Relaxed structures from a DFT study of Pt on Hf's site in HfZrO4 (Pc)

They can include metastable forms and reference structures, such as a clean host or a free molecule. Learned potentials proposed many of the starting structures, and made any amorphous part.

A periodic cell (Hf23O96PtZr24, charge -1, net moment 1 μB), relaxed in DD-r2SCAN (20.5% exact exchange):
144
Lattice="-5.2573 -10.0683 5.0593 -5.2122 5.0342 -10.1186 5.2723 -5.0342 -10.1186" pbc="T T T"
Zr -0.092 -1.216 -17.672
O -1.487 -5.004 -16.565
O -1.346 0.163 -16.427
O -0.656 -2.185 -15.832
Hf -2.409 -6.188 -15.198
Hf -2.395 -1.192 -15.165
Pt 0.329 -3.696 -14.931
O -1.169 -4.757 -13.985
O -3.787 -5.216 -13.918
O -3.806 -0.189 -13.936
O -1.191 0.218 -13.917
O -4.504 -7.899 -13.359
O -4.515 -2.868 -13.367
O -1.892 -7.142 -13.349
O -1.912 -2.11 -13.307
O 0.716 -2.895 -12.921
Zr -0.123 -6.163 -12.688
Zr -2.739 -3.841 -12.664
Zr -2.755 1.179 -12.66
Zr -2.733 -8.867 -12.64
Zr -5.349 -6.204 -12.632
Zr 2.535 -3.856 -12.601
Zr -0.151 -1.132 -12.592
O -3.974 -10.244 -11.371
O -1.368 -9.869 -11.371
O 1.288 -5.264 -11.385
O -3.975 -5.209 -11.373
O -1.348 -4.826 -11.405
O 3.899 -4.847 -11.357
O -3.989 -0.187 -11.405
O -1.373 0.208 -11.363
O -5.925 -2.182 -10.852
O -3.304 -7.881 -10.816
O -5.916 -7.214 -10.812
O -0.679 -7.198 -10.836
O -3.295 -2.855 -10.812
O -3.306 2.186 -10.842
O 2.017 -2.915 -10.686
O -0.667 -2.126 -10.719
Hf -2.422 -11.226 -10.112
Hf -5.045 -8.906 -10.113
Hf 0.198 -8.885 -10.119
Hf -2.407 -6.189 -10.127
Hf 2.831 -6.215 -10.106
Hf 0.226 -3.853 -10.141
Hf -5.036 -3.849 -10.1
Hf -2.426 -1.168 -10.102
Hf -5.041 1.163 -10.139
O -1.2 -9.877 -8.858
O -3.799 -5.226 -8.856
O 1.437 -5.229 -8.864
O -6.416 -4.861 -8.856
O -1.177 -4.837 -8.882
O -3.82 -0.162 -8.91
O -6.426 0.193 -8.901
O -3.828 -10.282 -8.843
O 4.073 -4.857 -8.841
O -1.192 0.193 -8.845
O -7.143 -2.199 -8.357
O -1.933 -12.224 -8.296
O -4.54 -7.924 -8.291
O 0.691 -7.912 -8.306
O -7.16 -7.187 -8.292
O -1.92 -7.19 -8.309
O 3.334 -7.196 -8.285
O -4.532 -2.876 -8.287
O 0.706 -2.892 -8.272
O -1.924 -2.143 -8.271
O -4.524 2.16 -8.323
Zr -0.143 -11.246 -7.584
Zr -2.762 -8.888 -7.577
Zr 2.484 -8.908 -7.587
Zr -5.379 -6.216 -7.58
Zr -0.135 -6.206 -7.602
Zr -7.991 -3.852 -7.583
Zr 2.492 -3.868 -7.591
Zr -2.762 -3.847 -7.579
Zr -0.129 -1.178 -7.586
Zr -5.379 -1.143 -7.551
Zr -2.791 1.131 -7.567
O -3.821 -0.387 -6.442
O -3.998 -10.256 -6.287
O 1.178 -10.245 -6.311
O -1.401 -9.881 -6.31
O -9.245 -5.227 -6.307
O -4.002 -5.238 -6.319
O 1.248 -5.232 -6.329
O -6.625 -4.857 -6.311
O -1.369 -4.85 -6.336
O -1.323 0.224 -6.307
O -0.692 -12.249 -5.759
O -3.323 -7.887 -5.761
O 1.924 -7.903 -5.753
O -0.704 -7.209 -5.775
O -8.56 -2.853 -5.773
O 1.937 -2.87 -5.753
O -0.69 -2.17 -5.764
O -5.937 -7.21 -5.744
O -3.273 -2.929 -5.7
O -5.928 -2.199 -5.749
O -3.349 2.171 -5.737
Hf 0.175 -8.891 -5.06
Hf -2.438 -6.192 -5.066
Hf -5.048 -3.867 -5.051
Hf 0.191 -3.871 -5.078
Hf -2.428 -1.161 -5.09
Hf 0.195 -13.939 -5.047
Hf -2.423 -11.241 -5.03
Hf -5.057 -8.892 -5.034
Hf -7.68 -6.213 -5.041
O -3.815 -10.254 -3.782
O -1.192 -9.882 -3.79
O -9.051 -5.212 -3.786
O -3.825 -5.23 -3.791
O -6.441 -4.835 -3.787
O -1.209 -4.834 -3.818
O -3.849 -0.116 -3.843
O -1.2 0.187 -3.793
O -1.925 -7.196 -3.262
O 0.682 -2.876 -3.255
O -1.914 -12.217 -3.202
O -4.546 -7.911 -3.231
O -7.173 -7.197 -3.218
O -4.554 -2.856 -3.232
O -1.955 -2.126 -3.214
Zr -2.765 -8.886 -2.513
Zr -5.405 -6.215 -2.517
Zr -0.158 -6.204 -2.545
Zr -2.782 -3.842 -2.531
Zr -0.151 -1.178 -2.524
O -4.026 -5.216 -1.257
O -1.397 -4.848 -1.286
O -3.995 -10.269 -1.25
O -1.386 -9.876 -1.249
O -3.345 -7.883 -0.717
O -5.97 -7.202 -0.683
O -3.32 -2.877 -0.678
O -0.714 -2.178 -0.71
Hf -2.443 -11.241 0.004
Hf -5.066 -8.901 0.003
Hf -2.443 -6.199 -0.002
O -3.829 -10.252 1.263
O -3.843 -5.238 1.261
O -4.573 -7.913 1.827

A periodic cell (Hf23O96PtZr24, charge +1, net moment 1 μB), relaxed in r2SCAN:
144
Lattice="-5.2808 -10.1022 5.078 -5.2348 5.0511 -10.1561 5.2962 -5.0511 -10.1561" pbc="T T T"
Zr -0.05 -1.177 -17.803
O -1.567 -5.057 -16.641
O -1.34 0.041 -16.461
O -0.558 -2.411 -15.876
Hf -2.433 -6.224 -15.25
Hf -2.456 -1.201 -15.184
Pt 0.472 -3.806 -15.017
O -1.057 -4.833 -14.077
O -3.762 -5.214 -13.959
O -3.801 -0.194 -13.965
O -1.176 0.2 -13.952
O -4.51 -7.917 -13.429
O -1.89 -7.172 -13.39
O -4.519 -2.863 -13.425
O -1.894 -2.144 -13.393
O 0.69 -2.906 -13.273
Zr -2.735 -8.889 -12.688
Zr -5.376 -6.234 -12.682
Zr -0.108 -6.223 -12.697
Zr -2.74 -3.849 -12.694
Zr -2.757 1.195 -12.683
Zr 2.602 -3.846 -12.615
Zr -0.146 -1.117 -12.639
O -1.365 -4.855 -11.451
O -3.993 -10.306 -11.4
O -1.359 -9.889 -11.41
O -4.008 -5.238 -11.409
O 1.286 -5.247 -11.413
O 3.908 -4.88 -11.376
O -4.009 -0.195 -11.396
O -1.384 0.195 -11.396
O -3.321 -7.918 -10.857
O -5.968 -7.291 -10.89
O -0.684 -7.229 -10.871
O -3.317 -2.863 -10.865
O 1.942 -2.847 -10.858
O -5.967 -2.208 -10.901
O -3.316 2.195 -10.869
O -0.689 -2.176 -10.83
Hf 0.208 -8.913 -10.155
Hf -2.426 -6.216 -10.167
Hf 0.216 -3.874 -10.157
Hf -5.059 1.166 -10.153
Hf -2.399 -11.218 -10.132
Hf -5.058 -8.939 -10.141
Hf 2.845 -6.246 -10.124
Hf -5.066 -3.871 -10.146
Hf -2.438 -1.18 -10.131
O -3.829 -10.308 -8.865
O -1.189 -9.9 -8.884
O -3.814 -5.25 -8.891
O 1.467 -5.234 -8.881
O -6.438 -4.884 -8.892
O -1.182 -4.856 -8.914
O 4.106 -4.858 -8.865
O -6.447 0.188 -8.93
O -1.184 0.201 -8.872
O -3.811 -0.203 -8.84
O 0.703 -7.921 -8.352
O -7.178 -2.206 -8.401
O -4.527 2.179 -8.357
O -1.933 -12.257 -8.331
O -4.563 -7.944 -8.337
O -7.184 -7.22 -8.33
O -1.929 -7.209 -8.342
O 3.382 -7.223 -8.293
O -4.558 -2.884 -8.347
O 0.731 -2.892 -8.324
O -1.909 -2.165 -8.324
Zr -0.136 -11.282 -7.605
Zr -2.772 -8.901 -7.596
Zr 2.483 -8.94 -7.624
Zr -5.395 -6.233 -7.608
Zr -0.139 -6.225 -7.626
Zr -8.025 -3.871 -7.62
Zr -2.782 -3.863 -7.633
Zr 2.518 -3.884 -7.589
Zr -5.46 -1.175 -7.591
Zr -0.126 -1.186 -7.615
Zr -2.774 1.187 -7.609
O -4.037 -10.272 -6.305
O 1.146 -10.269 -6.318
O -1.427 -9.913 -6.322
O 1.239 -5.253 -6.328
O -9.284 -5.242 -6.321
O -4.02 -5.22 -6.335
O -6.659 -4.872 -6.336
O -1.393 -4.846 -6.346
O -4.176 -0.047 -6.301
O -1.426 0.166 -6.323
O -0.734 -12.319 -5.805
O -3.346 -7.89 -5.789
O 1.957 -7.92 -5.784
O -5.969 -7.235 -5.771
O -0.702 -7.235 -5.803
O -8.619 -2.851 -5.813
O 1.946 -2.888 -5.774
O -3.353 -2.808 -5.823
O -5.99 -2.23 -5.796
O -0.686 -2.19 -5.769
O -3.282 2.187 -5.712
Hf 0.2 -13.97 -5.073
Hf -2.444 -11.265 -5.055
Hf 0.172 -8.915 -5.066
Hf -7.706 -6.224 -5.075
Hf -2.441 -6.212 -5.085
Hf -5.079 -3.873 -5.082
Hf 0.191 -3.89 -5.084
Hf -2.4 -1.207 -5.062
Hf -5.077 -8.909 -5.049
O -3.822 -10.283 -3.789
O -1.178 -9.923 -3.802
O -9.086 -5.231 -3.799
O -3.825 -5.232 -3.81
O -1.199 -4.855 -3.818
O -6.461 -4.843 -3.806
O -3.78 -0.121 -3.814
O -1.165 0.189 -3.782
O -1.925 -12.284 -3.256
O -1.929 -7.226 -3.28
O -4.544 -2.851 -3.28
O 0.693 -2.894 -3.256
O -1.938 -2.148 -3.256
O -4.566 -7.926 -3.248
O -7.208 -7.209 -3.24
Zr -2.778 -8.91 -2.516
Zr -5.414 -6.225 -2.534
Zr -0.158 -6.233 -2.533
Zr -2.779 -3.874 -2.534
Zr -0.123 -1.191 -2.521
O -1.412 -9.934 -1.251
O -4.039 -5.229 -1.263
O -1.405 -4.866 -1.275
O -4.051 -10.296 -1.242
O -3.367 -7.908 -0.717
O -6.002 -7.239 -0.71
O -3.341 -2.866 -0.698
O -0.716 -2.201 -0.699
Hf -2.46 -11.284 0.007
Hf -5.096 -8.922 0.011
Hf -2.46 -6.223 -0.01
O -3.833 -10.296 1.275
O -3.857 -5.256 1.263
O -4.589 -7.936 1.817

A periodic cell (Hf23O96PtZr24), relaxed in r2SCAN:
144
Lattice="-5.2808 -10.1022 5.078 -5.2348 5.0511 -10.1561 5.2962 -5.0511 -10.1561" pbc="T T T"
Zr -0.078 -1.23 -17.732
O -1.564 -5.063 -16.638
O -1.343 0.118 -16.465
O -0.588 -2.278 -15.886
Hf -2.43 -6.228 -15.246
Hf -2.38 -1.233 -15.21
Pt 0.481 -3.808 -14.993
O -1.063 -4.834 -14.066
O -3.765 -5.22 -13.958
O -3.793 -0.202 -13.982
O -1.17 0.209 -13.952
O -4.516 -7.918 -13.422
O -1.893 -7.178 -13.388
O -4.531 -2.878 -13.412
O -1.909 -2.136 -13.374
O 0.677 -2.889 -13.233
Zr -2.743 -8.902 -12.689
Zr -5.374 -6.231 -12.679
Zr -0.114 -6.223 -12.702
Zr -2.738 -3.85 -12.698
Zr -2.759 1.181 -12.7
Zr 2.578 -3.846 -12.63
Zr -0.142 -1.118 -12.649
O -3.98 -10.285 -11.403
O -1.358 -9.888 -11.408
O -4.007 -5.232 -11.408
O 1.279 -5.248 -11.417
O -1.367 -4.854 -11.447
O 3.903 -4.873 -11.385
O -4.008 -0.194 -11.414
O -1.387 0.203 -11.395
O -3.321 -7.907 -10.857
O -5.956 -7.264 -10.871
O -0.683 -7.226 -10.861
O -3.313 -2.864 -10.858
O -5.961 -2.2 -10.899
O -3.318 2.193 -10.875
O 1.952 -2.858 -10.841
O -0.684 -2.167 -10.815
Hf 0.21 -8.914 -10.152
Hf -2.427 -6.214 -10.165
Hf 0.214 -3.873 -10.163
Hf -5.058 1.166 -10.166
Hf -2.408 -11.223 -10.136
Hf -5.057 -8.934 -10.147
Hf 2.848 -6.241 -10.131
Hf -5.066 -3.865 -10.144
Hf -2.434 -1.177 -10.138
O -3.824 -10.297 -8.868
O -1.188 -9.901 -8.882
O -3.816 -5.247 -8.889
O 1.458 -5.236 -8.893
O -6.439 -4.88 -8.888
O -1.183 -4.851 -8.911
O 4.102 -4.875 -8.86
O -3.814 -0.2 -8.872
O -6.443 0.19 -8.931
O -1.184 0.198 -8.872
O -7.182 -2.208 -8.4
O -4.531 2.174 -8.369
O -1.94 -12.253 -8.325
O -4.563 -7.94 -8.33
O 0.697 -7.925 -8.345
O -7.189 -7.219 -8.33
O -1.933 -7.206 -8.338
O 3.359 -7.226 -8.319
O -4.559 -2.881 -8.341
O 0.723 -2.892 -8.326
O -1.919 -2.157 -8.316
Zr -0.138 -11.283 -7.602
Zr -2.771 -8.901 -7.596
Zr 2.489 -8.935 -7.609
Zr -5.402 -6.234 -7.607
Zr -0.135 -6.223 -7.627
Zr -8.028 -3.866 -7.614
Zr -2.782 -3.862 -7.629
Zr 2.517 -3.889 -7.601
Zr -5.444 -1.16 -7.588
Zr -0.126 -1.189 -7.613
Zr -2.79 1.174 -7.608
O -4.035 -10.275 -6.306
O 1.146 -10.277 -6.314
O -1.427 -9.914 -6.32
O 1.25 -5.254 -6.345
O -9.294 -5.247 -6.322
O -4.023 -5.226 -6.335
O -6.666 -4.876 -6.332
O -1.389 -4.849 -6.349
O -4.135 -0.085 -6.329
O -1.413 0.176 -6.328
O -0.726 -12.318 -5.794
O -3.346 -7.894 -5.784
O 1.936 -7.928 -5.775
O -5.968 -7.234 -5.764
O -0.707 -7.235 -5.801
O -8.618 -2.858 -5.804
O 1.943 -2.875 -5.781
O -3.347 -2.828 -5.81
O -5.985 -2.233 -5.792
O -0.691 -2.191 -5.773
O -3.284 2.188 -5.718
Hf 0.193 -13.987 -5.06
Hf -2.44 -11.271 -5.054
Hf -5.081 -8.913 -5.051
Hf 0.172 -8.914 -5.067
Hf -7.718 -6.23 -5.066
Hf -2.441 -6.211 -5.086
Hf -5.081 -3.877 -5.079
Hf 0.204 -3.897 -5.092
Hf -2.417 -1.192 -5.081
O -3.822 -10.284 -3.791
O -1.182 -9.923 -3.799
O -9.084 -5.232 -3.795
O -3.823 -5.236 -3.808
O -1.197 -4.854 -3.825
O -6.46 -4.849 -3.804
O -3.79 -0.149 -3.807
O -1.177 0.195 -3.793
O -1.93 -7.224 -3.281
O -4.554 -2.864 -3.272
O 0.692 -2.894 -3.265
O -1.947 -2.145 -3.264
O -1.925 -12.279 -3.248
O -4.568 -7.929 -3.245
O -7.211 -7.212 -3.23
Zr -2.778 -8.91 -2.519
Zr -5.416 -6.227 -2.53
Zr -0.15 -6.23 -2.547
Zr -2.779 -3.868 -2.537
Zr -0.134 -1.189 -2.532
O -4.037 -5.231 -1.261
O -1.404 -4.866 -1.28
O -4.048 -10.292 -1.244
O -1.412 -9.924 -1.249
O -3.364 -7.906 -0.717
O -5.993 -7.23 -0.7
O -3.345 -2.865 -0.703
O -0.722 -2.206 -0.721
Hf -2.459 -11.281 0.007
Hf -5.096 -8.92 0.008
Hf -2.456 -6.221 -0.007
O -3.837 -10.292 1.274
O -3.851 -5.252 1.268
O -4.594 -7.936 1.819

A periodic cell (Hf23O96PtZr24, charge -1, net moment 1 μB), relaxed in r2SCAN:
144
Lattice="-5.2808 -10.1022 5.078 -5.2348 5.0511 -10.1561 5.2962 -5.0511 -10.1561" pbc="T T T"
Zr -0.089 -1.22 -17.742
O -1.498 -5.021 -16.622
O -1.355 0.165 -16.486
O -0.656 -2.186 -15.892
Hf -2.42 -6.211 -15.255
Hf -2.404 -1.195 -15.225
Pt 0.34 -3.703 -14.984
O -3.797 -5.236 -13.968
O -1.169 -4.774 -14.036
O -3.818 -0.192 -13.989
O -1.194 0.223 -13.969
O -4.527 -7.927 -13.411
O -1.902 -7.164 -13.397
O -4.538 -2.88 -13.417
O -1.921 -2.116 -13.36
O 0.709 -2.918 -12.943
Zr -2.743 -8.896 -12.69
Zr -5.37 -6.225 -12.681
Zr -0.122 -6.185 -12.736
Zr -2.749 -3.854 -12.713
Zr 2.55 -3.87 -12.651
Zr -2.766 1.183 -12.71
Zr -0.152 -1.134 -12.64
O -3.993 -10.276 -11.411
O -1.376 -9.901 -11.41
O 1.294 -5.287 -11.422
O -3.996 -5.226 -11.41
O 3.914 -4.862 -11.396
O -1.356 -4.843 -11.445
O -4.009 -0.189 -11.445
O -1.381 0.208 -11.404
O -3.319 -7.904 -10.853
O -0.682 -7.226 -10.871
O -5.951 -2.192 -10.89
O -3.319 2.195 -10.88
O -5.942 -7.241 -10.849
O -3.309 -2.862 -10.849
O -0.672 -2.135 -10.752
O 2.027 -2.922 -10.721
Hf -2.43 -11.261 -10.153
Hf -5.066 -8.935 -10.153
Hf 0.201 -8.915 -10.159
Hf -2.416 -6.209 -10.167
Hf 0.229 -3.866 -10.184
Hf -5.062 1.166 -10.18
Hf 2.846 -6.237 -10.146
Hf -5.057 -3.86 -10.139
Hf -2.436 -1.172 -10.142
O -3.843 -10.322 -8.875
O -1.202 -9.907 -8.89
O -3.812 -5.246 -8.888
O 1.447 -5.25 -8.897
O -6.439 -4.875 -8.889
O 4.096 -4.87 -8.874
O -1.178 -4.849 -8.915
O -3.834 -0.165 -8.942
O -6.45 0.197 -8.933
O -1.192 0.196 -8.879
O -7.178 -2.205 -8.389
O -4.547 2.165 -8.357
O -1.949 -12.264 -8.328
O -4.564 -7.954 -8.322
O 0.69 -7.942 -8.336
O -7.196 -7.209 -8.323
O -1.933 -7.212 -8.339
O 3.346 -7.217 -8.317
O -4.557 -2.886 -8.318
O 0.706 -2.904 -8.304
O -1.938 -2.146 -8.3
Zr -0.143 -11.284 -7.615
Zr -2.774 -8.919 -7.608
Zr 2.495 -8.937 -7.618
Zr -5.402 -6.236 -7.611
Zr -0.135 -6.226 -7.635
Zr -8.024 -3.865 -7.615
Zr -2.774 -3.859 -7.61
Zr 2.504 -3.881 -7.623
Zr -0.128 -1.182 -7.619
Zr -5.402 -1.145 -7.579
Zr -2.801 1.136 -7.601
O -3.839 -0.389 -6.46
O 1.251 -5.25 -6.35
O -1.378 -4.866 -6.357
O -4.019 -10.293 -6.306
O 1.179 -10.281 -6.331
O -1.41 -9.913 -6.33
O -4.023 -5.256 -6.338
O -9.289 -5.246 -6.328
O -6.657 -4.873 -6.331
O -1.33 0.226 -6.329
O -0.695 -12.293 -5.779
O -3.337 -7.91 -5.78
O 1.934 -7.928 -5.772
O -5.963 -7.237 -5.763
O -0.707 -7.235 -5.794
O -8.598 -2.861 -5.793
O 1.946 -2.877 -5.773
O -5.954 -2.209 -5.767
O -0.693 -2.181 -5.785
O -3.355 2.185 -5.767
O -3.288 -2.937 -5.718
Hf 0.198 -13.987 -5.069
Hf -5.077 -8.921 -5.056
Hf 0.177 -8.919 -5.081
Hf -7.712 -6.234 -5.062
Hf -2.447 -6.213 -5.088
Hf -5.068 -3.88 -5.072
Hf 0.194 -3.884 -5.1
Hf -2.434 -1.166 -5.113
Hf -2.431 -11.278 -5.05
O -3.859 -0.124 -3.854
O -3.826 -10.29 -3.795
O -1.191 -9.913 -3.804
O -3.837 -5.25 -3.804
O -9.085 -5.232 -3.8
O -6.465 -4.848 -3.801
O -1.211 -4.847 -3.833
O -1.2 0.189 -3.809
O -1.937 -7.218 -3.275
O 0.681 -2.888 -3.268
O -1.925 -12.255 -3.214
O -4.569 -7.94 -3.244
O -7.207 -7.219 -3.232
O -4.578 -2.869 -3.243
O -1.968 -2.13 -3.227
Zr -0.158 -6.224 -2.558
Zr -2.776 -8.916 -2.525
Zr -5.428 -6.235 -2.53
Zr -2.793 -3.856 -2.543
Zr -0.15 -1.182 -2.537
O -4.015 -10.304 -1.251
O -4.046 -5.235 -1.258
O -1.406 -4.864 -1.287
O -1.395 -9.909 -1.25
O -3.361 -7.907 -0.718
O -5.996 -7.227 -0.683
O -3.335 -2.886 -0.677
O -0.718 -2.189 -0.712
Hf -2.453 -11.279 0.001
Hf -5.087 -8.931 -0.001
Hf -2.452 -6.219 -0.004
O -3.842 -10.289 1.267
O -3.856 -5.259 1.266
O -4.598 -7.943 1.833
